Relaxed structures from a DFT study of these cases:
- (benzene)(1,3-cyclohexadiene)ruthenium adsorbed on a full inhibitor layer of bis(dimethylamino)dimethylsilane (bound by SiMe2(NMe2)2 → SiC4H12N* + C2H6N*; 1.1 per nm²) on bare TiN(100)
- the reaction Ru(C6H6)(chd) → Ru(chd)* + C6H6* (Ru(C6H6)(chd) = (benzene)(1,3-cyclohexadiene)ruthenium) at a full inhibitor layer of bis(dimethylamino)dimethylsilane (bound by SiMe2(NMe2)2 → SiC4H12N* + C2H6N*; 1.1 per nm²) on bare TiN(100)
- the reaction [C2H6N]* + Ru(C6H6)(chd) → [C2H6N]Ru(C6H6)* + chd (Ru(C6H6)(chd) = (benzene)(1,3-cyclohexadiene)ruthenium) at a full inhibitor layer of bis(dimethylamino)dimethylsilane (bound by SiMe2(NMe2)2 → SiC4H12N* + C2H6N*; 1.1 per nm²) on bare TiN(100)
- (benzene)(1,3-cyclohexadiene)ruthenium adsorbed on a full inhibitor layer of bis(dimethylamino)dimethylsilane (bound by SiMe2(NMe2)2 → SiC4H12N* + C2H6N*; 1.1 per nm²), less one molecule per cell, on bare TiN(100)
- the reaction Ru(C6H6)(chd) → Ru(chd)* + C6H6* (Ru(C6H6)(chd) = (benzene)(1,3-cyclohexadiene)ruthenium) at a full inhibitor layer of bis(dimethylamino)dimethylsilane (bound by SiMe2(NMe2)2 → SiC4H12N* + C2H6N*; 1.1 per nm²), less one molecule per cell, on bare TiN(100)
- the reaction [C2H6N]* + Ru(C6H6)(chd) → [C2H6N]Ru(C6H6)* + chd (Ru(C6H6)(chd) = (benzene)(1,3-cyclohexadiene)ruthenium) at a full inhibitor layer of bis(dimethylamino)dimethylsilane (bound by SiMe2(NMe2)2 → SiC4H12N* + C2H6N*; 1.1 per nm²), less one molecule per cell, on bare TiN(100)

They can include metastable forms and reference structures, such as a clean host or a free molecule. Learned potentials proposed many of the starting structures, and made any amorphous part.

A slab (C18H42N84RuSi2Ti80), relaxed in r2SCAN+rVV10 with the first 80 atoms held:
227
Lattice="13.3585 0 0 0 13.3585 0 0 0 27.5" pbc="T T F"
N 0 0 6
N 6.679 0 6
Ti 4.676 0.668 6
Ti 11.355 0.668 6
N 2.672 1.336 6
N 9.351 1.336 6
Ti 0.668 2.004 6
Ti 7.347 2.004 6
N 5.343 2.672 6
N 12.023 2.672 6
Ti 3.34 3.34 6
Ti 10.019 3.34 6
N 1.336 4.008 6
N 8.015 4.008 6
Ti 6.011 4.676 6
Ti 12.691 4.676 6
N 4.008 5.343 6
N 10.687 5.343 6
Ti 2.004 6.011 6
Ti 8.683 6.011 6
N 0 6.679 6
N 6.679 6.679 6
Ti 4.676 7.347 6
Ti 11.355 7.347 6
N 2.672 8.015 6
N 9.351 8.015 6
Ti 0.668 8.683 6
Ti 7.347 8.683 6
N 5.343 9.351 6
N 12.023 9.351 6
Ti 3.34 10.019 6
Ti 10.019 10.019 6
N 1.336 10.687 6
N 8.015 10.687 6
Ti 6.011 11.355 6
Ti 12.691 11.355 6
N 4.008 12.023 6
N 10.687 12.023 6
Ti 2.004 12.691 6
Ti 8.683 12.691 6
Ti 0 0 8.112
Ti 6.679 0 8.112
N 4.676 0.668 8.112
N 11.355 0.668 8.112
Ti 2.672 1.336 8.112
Ti 9.351 1.336 8.112
N 0.668 2.004 8.112
N 7.347 2.004 8.112
Ti 5.343 2.672 8.112
Ti 12.023 2.672 8.112
N 3.34 3.34 8.112
N 10.019 3.34 8.112
Ti 1.336 4.008 8.112
Ti 8.015 4.008 8.112
N 6.011 4.676 8.112
N 12.691 4.676 8.112
Ti 4.008 5.343 8.112
Ti 10.687 5.343 8.112
N 2.004 6.011 8.112
N 8.683 6.011 8.112
Ti 0 6.679 8.112
Ti 6.679 6.679 8.112
N 4.676 7.347 8.112
N 11.355 7.347 8.112
Ti 2.672 8.015 8.112
Ti 9.351 8.015 8.112
N 0.668 8.683 8.112
N 7.347 8.683 8.112
Ti 5.343 9.351 8.112
Ti 12.023 9.351 8.112
N 3.34 10.019 8.112
N 10.019 10.019 8.112
Ti 1.336 10.687 8.112
Ti 8.015 10.687 8.112
N 6.011 11.355 8.112
N 12.691 11.355 8.112
Ti 4.008 12.023 8.112
Ti 10.687 12.023 8.112
N 2.004 12.691 8.112
N 8.683 12.691 8.112
Ti 4.699 0.665 10.189
Ti 11.389 0.665 10.203
N 9.36 1.34 10.231
Ti 0.667 1.98 10.216
Ti 7.329 1.988 10.223
N 5.339 2.666 10.237
Ti 3.336 3.318 10.222
Ti 10.024 3.362 10.224
N 8.012 4.007 10.223
Ti 6.003 4.665 10.221
N 4.005 5.347 10.241
N 10.687 5.348 10.244
Ti 1.996 6.016 10.224
Ti 8.705 6.021 10.215
N -0.001 6.678 10.236
N 6.676 6.679 10.231
Ti 11.356 7.332 10.214
Ti 4.678 7.376 10.198
N 2.67 8.018 10.232
N 9.342 8.02 10.23
Ti 0.656 8.668 10.232
Ti 7.311 8.699 10.221
N 12.026 9.357 10.24
Ti 3.376 10.012 10.225
Ti 10.024 10.008 10.217
N 1.345 10.686 10.239
N 8.018 10.687 10.231
Ti 6.011 11.351 10.224
Ti 12.7 11.378 10.2
N 10.683 12.027 10.234
Ti 1.986 12.718 10.216
Ti 8.663 12.698 10.221
N 0 13.353 10.248
N 6.678 13.352 10.231
N 2.683 1.332 10.29
N 12.026 2.678 10.261
N 1.335 4.006 10.269
Ti 12.681 4.692 10.253
N 5.343 9.355 10.255
N 4.006 12.029 10.251
Ti 9.367 1.363 12.212
N 0.661 2.02 12.205
Ti 5.378 2.775 12.249
Ti 8.017 4.008 12.202
Ti 3.984 5.356 12.224
Ti 6.666 6.658 12.213
Ti 2.683 8.04 12.226
Ti 9.27 8.063 12.21
Ti 12.042 9.434 12.219
Ti 1.326 10.682 12.215
Ti 8.019 10.684 12.218
Ti 3.99 11.937 12.233
Ti 10.663 12.024 12.216
N 11.347 0.666 12.327
Ti 12.023 2.686 12.287
Ti 1.36 4.013 12.325
Ti 10.606 5.255 12.322
N 8.662 6.027 12.333
Ti 0.094 6.657 12.252
N 4.669 7.329 12.32
N 6.016 11.359 12.339
N 2.023 12.663 12.336
Ti 6.809 13.328 12.302
Ti 2.605 1.356 12.373
N 7.351 2.009 12.353
N 3.369 3.348 12.351
N 10.014 3.325 12.415
N 6.012 4.692 12.384
N 12.682 4.694 12.386
N 2.015 6.018 12.4
N 0.662 8.695 12.39
N 7.348 8.68 12.386
N 3.336 10.028 12.361
N 10.019 10.022 12.38
N 12.679 11.338 12.354
N 8.711 12.693 12.376
Ti 13.338 0.011 12.496
Ti 5.357 9.335 12.53
N 4.669 0.654 12.746
N 11.343 7.381 12.686
Ru 0.754 1.852 14.179
Si 5.098 0.724 14.435
Si 11.366 7.13 14.399
H 5.917 3.158 14.509
N 5.195 9.158 14.522
N 6.743 0.016 14.611
H 0.52 6.484 14.567
N 13.23 13.283 14.601
N 10.46 5.606 14.681
H 3.098 9.208 14.652
H 1.581 12.071 14.736
H 7.787 1.851 14.777
H 0.36 4.445 14.826
H 8.588 6.613 14.796
H 6.061 11.367 14.847
H 11.355 0.841 14.887
H 12.011 4.202 14.875
H 7.249 9.047 14.937
H 8.774 0.389 14.986
C 5.219 2.487 15.029
H 4.232 2.95 15.018
H 9.509 8.743 15.026
H 7.817 11.601 14.961
H 8.518 4.873 15.052
C 13.097 7.019 15.121
H 3.824 7.625 15.058
C 3.959 8.726 15.127
H 11.354 12.433 15.11
C 7.8 0.849 15.198
H 2.615 5.255 15.213
C 9.114 5.774 15.246
H 11.104 9.437 15.243
H 0.057 11.265 15.186
C 6.838 12.037 15.212
H 3.809 12.093 15.243
C 0.624 12.213 15.237
C 11.939 0.004 15.268
H 10.419 3.621 15.342
C 1.046 3.742 15.286
H 6.35 7.57 15.338
H 0.11 8.036 15.273
C 10.528 8.512 15.35
C 6.296 8.681 15.322
C 11.093 4.483 15.378
C 3.948 13.137 15.545
H 2.971 0.27 15.558
C 2.276 4.357 15.726
H 5.556 2.483 16.071
C 0.492 2.683 16.14
H 13.061 6.521 16.095
H 3.917 8.972 16.2
H 7.695 0.916 16.29
H 12.771 2.578 16.253
H 9.159 5.921 16.333
H 6.78 12.094 16.307
H 0.821 12.423 16.298
H 12.06 0.12 16.355
H 11.31 4.708 16.43
H 10.489 8.266 16.416
H 6.203 8.998 16.374
H 4.333 13.13 16.57
C 2.972 3.884 16.8
H 3.88 4.386 17.116
C 1.3 2.189 17.21
C 2.513 2.743 17.518
H 0.904 1.384 17.823
H 3.095 2.358 18.347

A slab (C18H32N82RuSiTi80), relaxed in r2SCAN+rVV10 with the first 80 atoms held:
214
Lattice="13.3585 0 0 0 13.3585 0 0 0 27.5" pbc="T T F"
N 0 0 6
N 6.679 0 6
Ti 4.676 0.668 6
Ti 11.355 0.668 6
N 2.672 1.336 6
N 9.351 1.336 6
Ti 0.668 2.004 6
Ti 7.347 2.004 6
N 5.343 2.672 6
N 12.023 2.672 6
Ti 3.34 3.34 6
Ti 10.019 3.34 6
N 1.336 4.008 6
N 8.015 4.008 6
Ti 6.011 4.676 6
Ti 12.691 4.676 6
N 4.008 5.343 6
N 10.687 5.343 6
Ti 2.004 6.011 6
Ti 8.683 6.011 6
N 0 6.679 6
N 6.679 6.679 6
Ti 4.676 7.347 6
Ti 11.355 7.347 6
N 2.672 8.015 6
N 9.351 8.015 6
Ti 0.668 8.683 6
Ti 7.347 8.683 6
N 5.343 9.351 6
N 12.023 9.351 6
Ti 3.34 10.019 6
Ti 10.019 10.019 6
N 1.336 10.687 6
N 8.015 10.687 6
Ti 6.011 11.355 6
Ti 12.691 11.355 6
N 4.008 12.023 6
N 10.687 12.023 6
Ti 2.004 12.691 6
Ti 8.683 12.691 6
Ti 0 0 8.112
Ti 6.679 0 8.112
N 4.676 0.668 8.112
N 11.355 0.668 8.112
Ti 2.672 1.336 8.112
Ti 9.351 1.336 8.112
N 0.668 2.004 8.112
N 7.347 2.004 8.112
Ti 5.343 2.672 8.112
Ti 12.023 2.672 8.112
N 3.34 3.34 8.112
N 10.019 3.34 8.112
Ti 1.336 4.008 8.112
Ti 8.015 4.008 8.112
N 6.011 4.676 8.112
N 12.691 4.676 8.112
Ti 4.008 5.343 8.112
Ti 10.687 5.343 8.112
N 2.004 6.011 8.112
N 8.683 6.011 8.112
Ti 0 6.679 8.112
Ti 6.679 6.679 8.112
N 4.676 7.347 8.112
N 11.355 7.347 8.112
Ti 2.672 8.015 8.112
Ti 9.351 8.015 8.112
N 0.668 8.683 8.112
N 7.347 8.683 8.112
Ti 5.343 9.351 8.112
Ti 12.023 9.351 8.112
N 3.34 10.019 8.112
N 10.019 10.019 8.112
Ti 1.336 10.687 8.112
Ti 8.015 10.687 8.112
N 6.011 11.355 8.112
N 12.691 11.355 8.112
Ti 4.008 12.023 8.112
Ti 10.687 12.023 8.112
N 2.004 12.691 8.112
N 8.683 12.691 8.112
Ti 4.692 0.662 10.227
Ti 11.36 0.666 10.216
N 2.677 1.332 10.241
N 9.355 1.338 10.236
Ti 0.668 1.999 10.226
Ti 7.338 1.991 10.234
N 5.342 2.67 10.237
N 12.022 2.673 10.239
Ti 3.34 3.33 10.223
Ti 10.019 3.343 10.214
N 1.334 4.008 10.239
N 8.015 4.01 10.237
Ti 6.006 4.672 10.227
Ti 12.688 4.679 10.217
N 10.687 5.344 10.238
N 4.007 5.352 10.238
Ti 2.005 6.012 10.217
Ti 8.688 6.019 10.216
N 0.003 6.68 10.24
N 6.679 6.68 10.239
Ti 11.358 7.344 10.221
Ti 4.682 7.373 10.209
N 2.67 8.016 10.237
N 9.343 8.018 10.24
Ti 0.665 8.686 10.221
Ti 7.312 8.696 10.221
N 12.023 9.351 10.236
Ti 3.374 10.012 10.232
Ti 10.021 10.012 10.22
N 1.343 10.683 10.232
N 8.016 10.686 10.239
Ti 6.003 11.351 10.239
Ti 12.692 11.358 10.209
N 4.008 12.024 10.239
N 10.682 12.022 10.234
Ti 2.006 12.691 10.231
Ti 8.663 12.699 10.237
N -0.001 13.357 10.231
N 6.677 13.353 10.243
N 5.344 9.353 10.261
Ti 2.578 1.368 12.23
Ti 9.373 1.358 12.226
Ti 12.034 2.671 12.233
Ti 5.36 2.769 12.233
Ti 1.334 4.023 12.23
Ti 8.031 4.014 12.224
Ti 10.685 5.342 12.231
Ti 3.986 5.35 12.225
Ti 0.001 6.679 12.234
Ti 6.677 6.666 12.229
Ti 2.67 8.022 12.231
Ti 9.354 8.009 12.226
Ti 12.024 9.352 12.225
Ti 1.313 10.692 12.22
Ti 8.016 10.669 12.226
Ti 3.971 11.932 12.24
Ti 10.678 12.023 12.222
Ti 13.35 13.34 12.241
N 4.666 7.324 12.33
N 6.014 11.357 12.349
Ti 6.806 13.343 12.315
N 11.356 0.669 12.383
N 0.662 2.008 12.4
N 7.353 2.017 12.373
N 3.334 3.344 12.386
N 10.026 3.344 12.391
N 6.011 4.685 12.403
N 12.689 4.682 12.388
N 2 6.018 12.389
N 8.688 6.014 12.388
N 11.354 7.347 12.394
N 0.661 8.685 12.39
N 7.354 8.675 12.365
N 3.33 10.016 12.372
N 10.02 10.012 12.393
N 12.682 11.347 12.355
N 1.999 12.691 12.374
N 8.709 12.686 12.407
Ti 5.358 9.326 12.54
N 4.657 0.683 12.674
Si 4.893 0.534 14.384
H 12.679 12.983 14.448
N 5.28 9.164 14.531
N 6.598 0.051 14.648
H 0.597 10.779 14.62
H 3.185 9.129 14.692
H 3.949 11.55 14.706
H 7.347 2.018 14.878
H 5.151 3.006 14.908
H 7.35 9.159 14.903
H 10.583 9.722 14.94
H 6.127 11.348 14.873
H 7.839 11.756 15.029
H 9.957 12.117 15.026
H 8.544 0.733 15.062
C 3.828 12.556 15.138
H 2.772 12.814 15.077
H 3.986 7.614 15.194
C 4.073 8.72 15.186
C 7.505 1.018 15.273
C 4.592 2.145 15.295
H 3.534 2.417 15.25
C 6.42 8.773 15.326
C 6.823 12.09 15.257
C 13.288 12.79 15.336
H 1.307 1.096 15.379
H 6.527 7.671 15.391
C 0.58 11.515 15.422
C 10.624 10.247 15.889
C 10.255 11.609 15.939
C 0.512 0.658 16.003
H 13.092 1.424 16.064
H 4.037 9.047 16.238
H 4.086 12.436 16.197
H 4.871 2.036 16.349
H 7.376 1.032 16.364
H 6.337 9.139 16.363
H 6.732 12.14 16.351
C 1.035 11.185 16.731
Ru 12.289 11.503 16.744
H 11.477 8.594 17.005
H 1.461 10.214 16.957
C 11.131 9.62 17.051
H 9.984 0.015 17.198
C 10.28 12.334 17.168
C 1.033 0.294 17.399
H 2.113 0.486 17.473
C 0.747 12.194 17.708
H 0.56 0.92 18.159
C 11.176 10.334 18.277
C 10.736 11.682 18.333
H 0.903 11.91 18.746
H 11.578 9.862 19.164
H 10.81 12.231 19.263

A slab (C18H32N82RuSiTi80), relaxed in r2SCAN+rVV10 with the first 80 atoms held:
214
Lattice="13.3585 0 0 0 13.3585 0 0 0 27.5" pbc="T T F"
N 0 0 6
N 6.679 0 6
Ti 4.676 0.668 6
Ti 11.355 0.668 6
N 2.672 1.336 6
N 9.351 1.336 6
Ti 0.668 2.004 6
Ti 7.347 2.004 6
N 5.343 2.672 6
N 12.023 2.672 6
Ti 3.34 3.34 6
Ti 10.019 3.34 6
N 1.336 4.008 6
N 8.015 4.008 6
Ti 6.011 4.676 6
Ti 12.691 4.676 6
N 4.008 5.343 6
N 10.687 5.343 6
Ti 2.004 6.011 6
Ti 8.683 6.011 6
N 0 6.679 6
N 6.679 6.679 6
Ti 4.676 7.347 6
Ti 11.355 7.347 6
N 2.672 8.015 6
N 9.351 8.015 6
Ti 0.668 8.683 6
Ti 7.347 8.683 6
N 5.343 9.351 6
N 12.023 9.351 6
Ti 3.34 10.019 6
Ti 10.019 10.019 6
N 1.336 10.687 6
N 8.015 10.687 6
Ti 6.011 11.355 6
Ti 12.691 11.355 6
N 4.008 12.023 6
N 10.687 12.023 6
Ti 2.004 12.691 6
Ti 8.683 12.691 6
Ti 0 0 8.112
Ti 6.679 0 8.112
N 4.676 0.668 8.112
N 11.355 0.668 8.112
Ti 2.672 1.336 8.112
Ti 9.351 1.336 8.112
N 0.668 2.004 8.112
N 7.347 2.004 8.112
Ti 5.343 2.672 8.112
Ti 12.023 2.672 8.112
N 3.34 3.34 8.112
N 10.019 3.34 8.112
Ti 1.336 4.008 8.112
Ti 8.015 4.008 8.112
N 6.011 4.676 8.112
N 12.691 4.676 8.112
Ti 4.008 5.343 8.112
Ti 10.687 5.343 8.112
N 2.004 6.011 8.112
N 8.683 6.011 8.112
Ti 0 6.679 8.112
Ti 6.679 6.679 8.112
N 4.676 7.347 8.112
N 11.355 7.347 8.112
Ti 2.672 8.015 8.112
Ti 9.351 8.015 8.112
N 0.668 8.683 8.112
N 7.347 8.683 8.112
Ti 5.343 9.351 8.112
Ti 12.023 9.351 8.112
N 3.34 10.019 8.112
N 10.019 10.019 8.112
Ti 1.336 10.687 8.112
Ti 8.015 10.687 8.112
N 6.011 11.355 8.112
N 12.691 11.355 8.112
Ti 4.008 12.023 8.112
Ti 10.687 12.023 8.112
N 2.004 12.691 8.112
N 8.683 12.691 8.112
Ti 4.691 0.663 10.232
Ti 11.358 0.667 10.215
N 2.677 1.331 10.242
N 9.355 1.339 10.235
Ti 0.67 2.001 10.227
Ti 7.34 1.992 10.234
N 5.342 2.669 10.238
N 12.023 2.673 10.24
Ti 3.34 3.33 10.224
Ti 10.02 3.343 10.215
N 1.334 4.009 10.238
N 8.016 4.01 10.237
Ti 6.006 4.671 10.228
Ti 12.688 4.679 10.218
N 10.687 5.345 10.238
N 4.007 5.351 10.238
Ti 2.005 6.012 10.218
Ti 8.689 6.019 10.217
N 0.003 6.681 10.241
N 6.679 6.679 10.238
Ti 11.359 7.344 10.224
Ti 4.682 7.373 10.209
N 2.67 8.016 10.238
N 9.343 8.018 10.24
Ti 0.666 8.687 10.223
Ti 7.312 8.695 10.22
N 12.022 9.351 10.235
Ti 3.373 10.013 10.234
Ti 10.021 10.012 10.22
N 1.343 10.683 10.231
N 8.015 10.686 10.237
Ti 6.002 11.351 10.24
Ti 12.692 11.356 10.208
N 4.009 12.024 10.24
N 10.682 12.023 10.234
Ti 2.008 12.689 10.233
Ti 8.662 12.7 10.236
N -0.001 13.357 10.234
N 6.677 13.354 10.243
N 5.344 9.353 10.261
Ti 2.578 1.367 12.232
Ti 9.374 1.356 12.226
Ti 12.034 2.671 12.234
Ti 5.36 2.769 12.233
Ti 1.334 4.024 12.23
Ti 8.032 4.014 12.224
Ti 3.987 5.35 12.225
Ti 10.685 5.342 12.232
Ti 0.002 6.68 12.235
Ti 6.677 6.665 12.228
Ti 2.672 8.022 12.231
Ti 9.353 8.01 12.225
Ti 12.022 9.354 12.226
Ti 1.312 10.694 12.222
Ti 8.015 10.67 12.223
Ti 3.973 11.93 12.242
Ti 10.678 12.026 12.221
Ti 13.347 13.341 12.236
N 4.667 7.325 12.331
N 12.681 11.348 12.347
N 6.015 11.358 12.35
Ti 6.807 13.346 12.314
N 11.358 0.668 12.385
N 0.662 2.007 12.403
N 7.353 2.017 12.372
N 3.334 3.344 12.386
N 10.026 3.344 12.391
N 6.011 4.684 12.403
N 12.69 4.682 12.389
N 2 6.018 12.39
N 8.688 6.014 12.388
N 11.354 7.348 12.396
N 0.661 8.685 12.389
N 7.355 8.675 12.363
N 3.331 10.015 12.374
N 10.02 10.011 12.389
N 1.997 12.692 12.379
N 8.709 12.686 12.405
Ti 5.363 9.323 12.543
N 4.658 0.681 12.678
Si 4.897 0.529 14.389
N 5.306 9.162 14.533
H 0.668 10.547 14.54
H 12.582 12.64 14.541
N 6.61 0.063 14.649
H 3.212 9.107 14.698
H 3.959 11.54 14.712
H 9.991 10.889 14.845
H 7.346 2.038 14.868
H 5.128 3.003 14.915
H 7.38 9.163 14.891
H 6.196 11.348 14.858
H 7.899 11.812 15.035
H 8.551 0.759 15.061
H 11.058 8.663 15.069
C 3.84 12.544 15.148
H 2.781 12.801 15.1
H 4.031 7.611 15.225
C 4.106 8.717 15.197
C 7.509 1.041 15.27
C 4.58 2.135 15.302
H 3.518 2.393 15.255
C 6.452 8.793 15.33
C 6.867 12.108 15.255
H 6.556 7.693 15.428
C 0.593 11.214 15.398
C 13.178 12.42 15.429
H 1.042 0.829 15.624
C 10.333 10.566 15.822
C 10.951 9.3 15.943
C 0.294 0.269 16.206
H 4.068 9.063 16.244
H 4.112 12.422 16.203
H 12.808 0.952 16.338
H 6.76 12.147 16.349
H 7.38 1.062 16.36
H 4.858 2.028 16.356
H 6.377 9.189 16.357
C 1.091 10.809 16.67
Ru 12.33 10.902 16.716
H 1.605 9.864 16.806
H 9.704 12.38 16.851
C 10.172 11.409 16.959
C 11.469 8.892 17.194
H 11.984 7.945 17.288
C 0.858 13.191 17.563
H 1.916 0.117 17.655
C 0.717 11.69 17.734
C 10.678 11 18.205
C 11.353 9.75 18.315
H 0.334 0.338 18.378
H 0.905 11.326 18.743
H 10.605 11.653 19.064
H 11.795 9.462 19.261

A slab (C18H32N82RuSiTi80), relaxed in r2SCAN+rVV10 with the first 80 atoms held:
214
Lattice="13.3585 0 0 0 13.3585 0 0 0 27.5" pbc="T T F"
N 0 0 6
N 6.679 0 6
Ti 4.676 0.668 6
Ti 11.355 0.668 6
N 2.672 1.336 6
N 9.351 1.336 6
Ti 0.668 2.004 6
Ti 7.347 2.004 6
N 5.343 2.672 6
N 12.023 2.672 6
Ti 3.34 3.34 6
Ti 10.019 3.34 6
N 1.336 4.008 6
N 8.015 4.008 6
Ti 6.011 4.676 6
Ti 12.691 4.676 6
N 4.008 5.343 6
N 10.687 5.343 6
Ti 2.004 6.011 6
Ti 8.683 6.011 6
N 0 6.679 6
N 6.679 6.679 6
Ti 4.676 7.347 6
Ti 11.355 7.347 6
N 2.672 8.015 6
N 9.351 8.015 6
Ti 0.668 8.683 6
Ti 7.347 8.683 6
N 5.343 9.351 6
N 12.023 9.351 6
Ti 3.34 10.019 6
Ti 10.019 10.019 6
N 1.336 10.687 6
N 8.015 10.687 6
Ti 6.011 11.355 6
Ti 12.691 11.355 6
N 4.008 12.023 6
N 10.687 12.023 6
Ti 2.004 12.691 6
Ti 8.683 12.691 6
Ti 0 0 8.112
Ti 6.679 0 8.112
N 4.676 0.668 8.112
N 11.355 0.668 8.112
Ti 2.672 1.336 8.112
Ti 9.351 1.336 8.112
N 0.668 2.004 8.112
N 7.347 2.004 8.112
Ti 5.343 2.672 8.112
Ti 12.023 2.672 8.112
N 3.34 3.34 8.112
N 10.019 3.34 8.112
Ti 1.336 4.008 8.112
Ti 8.015 4.008 8.112
N 6.011 4.676 8.112
N 12.691 4.676 8.112
Ti 4.008 5.343 8.112
Ti 10.687 5.343 8.112
N 2.004 6.011 8.112
N 8.683 6.011 8.112
Ti 0 6.679 8.112
Ti 6.679 6.679 8.112
N 4.676 7.347 8.112
N 11.355 7.347 8.112
Ti 2.672 8.015 8.112
Ti 9.351 8.015 8.112
N 0.668 8.683 8.112
N 7.347 8.683 8.112
Ti 5.343 9.351 8.112
Ti 12.023 9.351 8.112
N 3.34 10.019 8.112
N 10.019 10.019 8.112
Ti 1.336 10.687 8.112
Ti 8.015 10.687 8.112
N 6.011 11.355 8.112
N 12.691 11.355 8.112
Ti 4.008 12.023 8.112
Ti 10.687 12.023 8.112
N 2.004 12.691 8.112
N 8.683 12.691 8.112
Ti 4.696 0.662 10.222
Ti 11.359 0.657 10.216
N 2.677 1.332 10.24
N 9.356 1.34 10.236
Ti 0.664 2.009 10.226
Ti 7.337 1.992 10.232
N 5.343 2.67 10.236
N 12.02 2.672 10.234
Ti 3.342 3.335 10.223
Ti 10.026 3.347 10.221
N 1.336 4.009 10.235
N 8.017 4.009 10.236
Ti 6.006 4.673 10.225
Ti 12.688 4.68 10.206
N 10.685 5.345 10.235
N 4.006 5.352 10.238
Ti 2.003 6.007 10.222
Ti 8.687 6.016 10.217
N 0.005 6.682 10.238
N 6.68 6.679 10.237
Ti 11.358 7.338 10.223
Ti 4.685 7.37 10.208
N 2.669 8.014 10.238
N 9.342 8.019 10.241
Ti 0.661 8.696 10.217
Ti 7.31 8.694 10.218
Ti 3.376 10.013 10.227
Ti 10.03 10.018 10.212
N 8.016 10.684 10.239
Ti 6.002 11.351 10.243
N 4.008 12.025 10.237
Ti 1.998 12.679 10.233
Ti 8.66 12.699 10.227
N 6.679 13.352 10.244
N 0 0.004 10.259
N 12.022 9.349 10.26
N 5.344 9.352 10.263
N 1.341 10.683 10.258
Ti 12.692 11.36 10.252
N 10.681 12.023 10.258
Ti 2.601 1.373 12.223
Ti 9.372 1.36 12.222
Ti 5.362 2.766 12.232
Ti 1.328 4.023 12.239
Ti 8.031 4.014 12.222
Ti 3.987 5.346 12.225
Ti 10.693 5.343 12.239
Ti 0.008 6.669 12.234
Ti 6.678 6.664 12.228
Ti 2.678 8.01 12.228
Ti 9.345 8.007 12.226
Ti 8.009 10.668 12.225
N 12.686 11.359 12.227
Ti 3.978 11.932 12.238
Ti 0.001 0.055 12.303
Ti 12.029 2.693 12.251
N 12.69 4.683 12.322
N 4.67 7.32 12.328
Ti 12.004 9.31 12.295
Ti 1.336 10.664 12.315
Ti 10.647 12.02 12.312
N 2.033 12.712 12.35
Ti 6.797 13.349 12.316
N 11.346 0.702 12.352
N 0.672 2.01 12.389
N 7.35 2.019 12.373
N 3.341 3.346 12.39
N 10.016 3.346 12.372
N 6.012 4.682 12.402
N 2.004 6.016 12.389
N 8.684 6.01 12.393
N 11.354 7.345 12.398
N 0.675 8.66 12.359
N 7.353 8.671 12.362
N 3.333 10.011 12.377
N 9.999 9.998 12.353
N 6.013 11.355 12.353
N 8.702 12.688 12.409
Ti 5.367 9.321 12.542
N 4.66 0.683 12.685
Ru 12.709 11.425 14.136
Si 4.879 0.494 14.396
N 5.298 9.131 14.529
N 6.595 0.049 14.655
H 3.205 9.009 14.661
H 3.994 11.479 14.687
H 7.307 2.034 14.872
H 7.367 9.175 14.913
H 6.215 11.329 14.862
H 5.051 2.96 14.962
H 7.913 11.82 15.048
H 2.753 12.705 15.002
H 8.523 0.765 15.089
C 3.818 12.481 15.108
H 0.271 2.031 15.205
H 11.172 2.26 15.168
C 11.796 3.147 15.225
H 4.063 7.529 15.175
C 4.103 8.638 15.169
C 7.478 1.041 15.283
C 4.519 2.076 15.334
H 3.452 2.306 15.272
C 13.181 3.017 15.255
C 0.628 4.154 15.347
C 11.213 4.416 15.301
H 10.132 4.514 15.297
H 12.997 8.421 15.295
C 6.446 8.759 15.323
C 6.873 12.097 15.263
H 1.709 4.055 15.383
C 0.045 5.416 15.425
C 12.015 5.547 15.41
H 6.579 7.658 15.37
H 10.757 8.97 15.383
H 10.138 11.351 15.436
H 0.673 6.296 15.516
H 11.564 6.53 15.483
C 11.166 11.05 15.625
H 1.429 10.109 15.657
C 0.374 10.359 15.745
C 12.823 9.192 16.057
C 11.337 9.61 16.06
C 12.055 12.06 16.092
H 4.034 8.963 16.219
C 0.069 11.683 16.164
H 4.045 12.375 16.174
H 11.748 13.085 16.268
H 7.336 1.066 16.371
H 4.781 1.962 16.39
H 6.346 9.103 16.365
H 6.76 12.135 16.355
H 0.835 12.412 16.398
H 13.096 8.737 17.021
H 10.902 9.468 17.06
